Relaxed structures: I-42d CuGaTe2(110) on I-42d CuInSe2(110)

1 cell of CuGaTe2(110) on 1 of CuInSe2(110), with [1-11] along [1-11]; the film is strained by −3.0% and −3.6% in the plane and +2.7% along its normal. The learned potential PET-MAD placed the film on the substrate, for up to three pairs of terminations. DFT then relaxed up to 6 Å on each side of the interface, with the rest of the substrate held and the rest of the film rigid, and the same atoms of each slab alone.

The interface (22 Cu, 11 Ga, 11 In, 22 Se and 22 Te atoms), relaxed in r2SCAN+rVV10:
88
Lattice="7.1032 0 0 -2.3901 6.689 0 0 0 60.48" pbc="T T F"
Se 2.552 0.927 7.736
Se 4.715 4.078 7.903
Cu 2.667 3.074 8.624
In -1.908 6.515 8.607
Cu 3.309 0.126 9.845
Se 1.193 4.343 9.948
In 5.916 3.265 10.049
Se 5.732 0.689 10.18
Se 2.285 0.762 11.949
In 2.359 3.377 12.072
Cu 4.705 6.684 12.055
Se 4.801 4.273 12.206
Se 5.988 0.937 13.996
In 3.552 0 14.12
Cu -1.195 3.345 14.12
Se 1.099 4.08 14.244
Se 4.65 4.08 16.042
In 0 0 16.166
Cu 2.357 3.345 16.166
Se 2.436 0.937 16.289
Se 1.241 4.282 18.088
Cu 3.552 0 18.211
In -1.195 3.345 18.211
Se 5.845 0.735 18.335
Se 2.294 0.735 20.134
Cu 0 0 20.257
In 2.357 3.345 20.257
Se 4.793 4.282 20.381
Se 5.988 0.937 22.179
In 3.552 0 22.303
Cu -1.195 3.345 22.303
Se 1.099 4.08 22.426
Se 4.651 4.093 24.209
In 0.014 0.011 24.337
Cu 2.372 3.326 24.323
Se 2.45 0.931 24.491
Se 1.254 4.299 26.226
Cu 3.559 0.009 26.435
In -1.172 3.363 26.358
Se 5.859 0.762 26.502
Cu 0.068 0.061 28.387
Se 2.358 0.773 28.384
In 2.364 3.395 28.395
Se 4.776 4.35 28.48
Te 5.91 0.973 30.43
Ga 3.439 0.148 30.473
Cu 5.727 3.495 30.479
Te 1.025 4.256 30.666
Te 4.625 4.255 32.647
Ga 6.981 0.162 32.677
Te 2.331 1.008 32.706
Cu 2.23 3.519 32.759
Cu 3.415 0.199 34.851
Te 5.825 0.919 34.908
Ga 5.792 3.507 34.866
Te 1.128 4.373 34.856
Cu 6.977 0.181 37.043
Te 2.275 0.928 37.002
Ga 2.247 3.514 37.047
Te 4.694 4.36 37.089
Ga 3.443 0.171 39.225
Te 5.891 1.015 39.181
Cu 5.781 3.525 39.224
Te 1.078 4.273 39.267
Ga 6.994 0.17 41.405
Te 2.337 1.016 41.447
Cu 2.23 3.526 41.401
Te 4.632 4.273 41.36
Te 1.144 4.359 43.539
Cu 3.424 0.18 43.582
Te 5.825 0.928 43.625
Ga 5.799 3.515 43.583
Te 2.275 0.928 45.718
Cu 6.977 0.181 45.759
Ga 2.247 3.514 45.763
Te 4.694 4.36 45.805
Ga 3.448 0.195 47.929
Te 5.913 0.99 47.898
Cu 5.795 3.507 47.916
Te 1.093 4.289 48.026
Te 4.566 4.186 50.034
Ga 7.029 0.082 50.113
Te 2.329 1.068 50.115
Cu 2.016 3.635 50.367
Cu 1.446 6.5 51.635
Ga -0.743 3.298 51.682
Te 6.015 0.841 52.388
Te 1.282 4.294 52.744

The strained slab of I-42d CuGaTe2(110) alone (11 Cu, 11 Ga and 22 Te atoms), relaxed in r2SCAN+rVV10:
44
Lattice="7.1032 0 0 -2.3901 6.689 0 0 0 35.84" pbc="T T F"
Te 1.165 4.171 6.58
Te 6.016 0.878 6.942
Ga 1.431 6.407 7.647
Cu -0.846 3.269 7.681
Cu 2.065 3.691 8.936
Ga -0.018 0.175 9.214
Te 4.584 4.267 9.208
Te 2.395 1.117 9.295
Te 1.131 4.337 11.288
Cu 3.449 0.172 11.405
Te 5.856 0.913 11.426
Ga 5.779 3.498 11.399
Te 2.275 0.928 13.518
Cu 6.977 0.181 13.559
Ga 2.247 3.514 13.563
Te 4.694 4.36 13.605
Ga 3.443 0.171 15.741
Te 5.891 1.015 15.697
Cu 5.781 3.525 15.74
Te 1.078 4.273 15.783
Ga 6.994 0.17 17.921
Cu 2.23 3.526 17.917
Te 4.632 4.273 17.876
Te 2.337 1.016 17.963
Cu 3.424 0.18 20.098
Te 5.825 0.928 20.141
Ga 5.799 3.515 20.099
Te 1.144 4.359 20.055
Te 2.275 0.928 22.234
Cu 6.977 0.181 22.275
Ga 2.247 3.514 22.279
Te 4.694 4.36 22.321
Ga 3.448 0.195 24.445
Te 5.913 0.99 24.414
Cu 5.795 3.507 24.432
Te 1.093 4.289 24.542
Te 4.566 4.186 26.55
Ga 7.029 0.082 26.628
Te 2.329 1.068 26.631
Cu 2.016 3.635 26.883
Ga -0.743 3.298 28.198
Cu 1.446 6.5 28.151
Te 6.015 0.841 28.904
Te 1.282 4.294 29.26
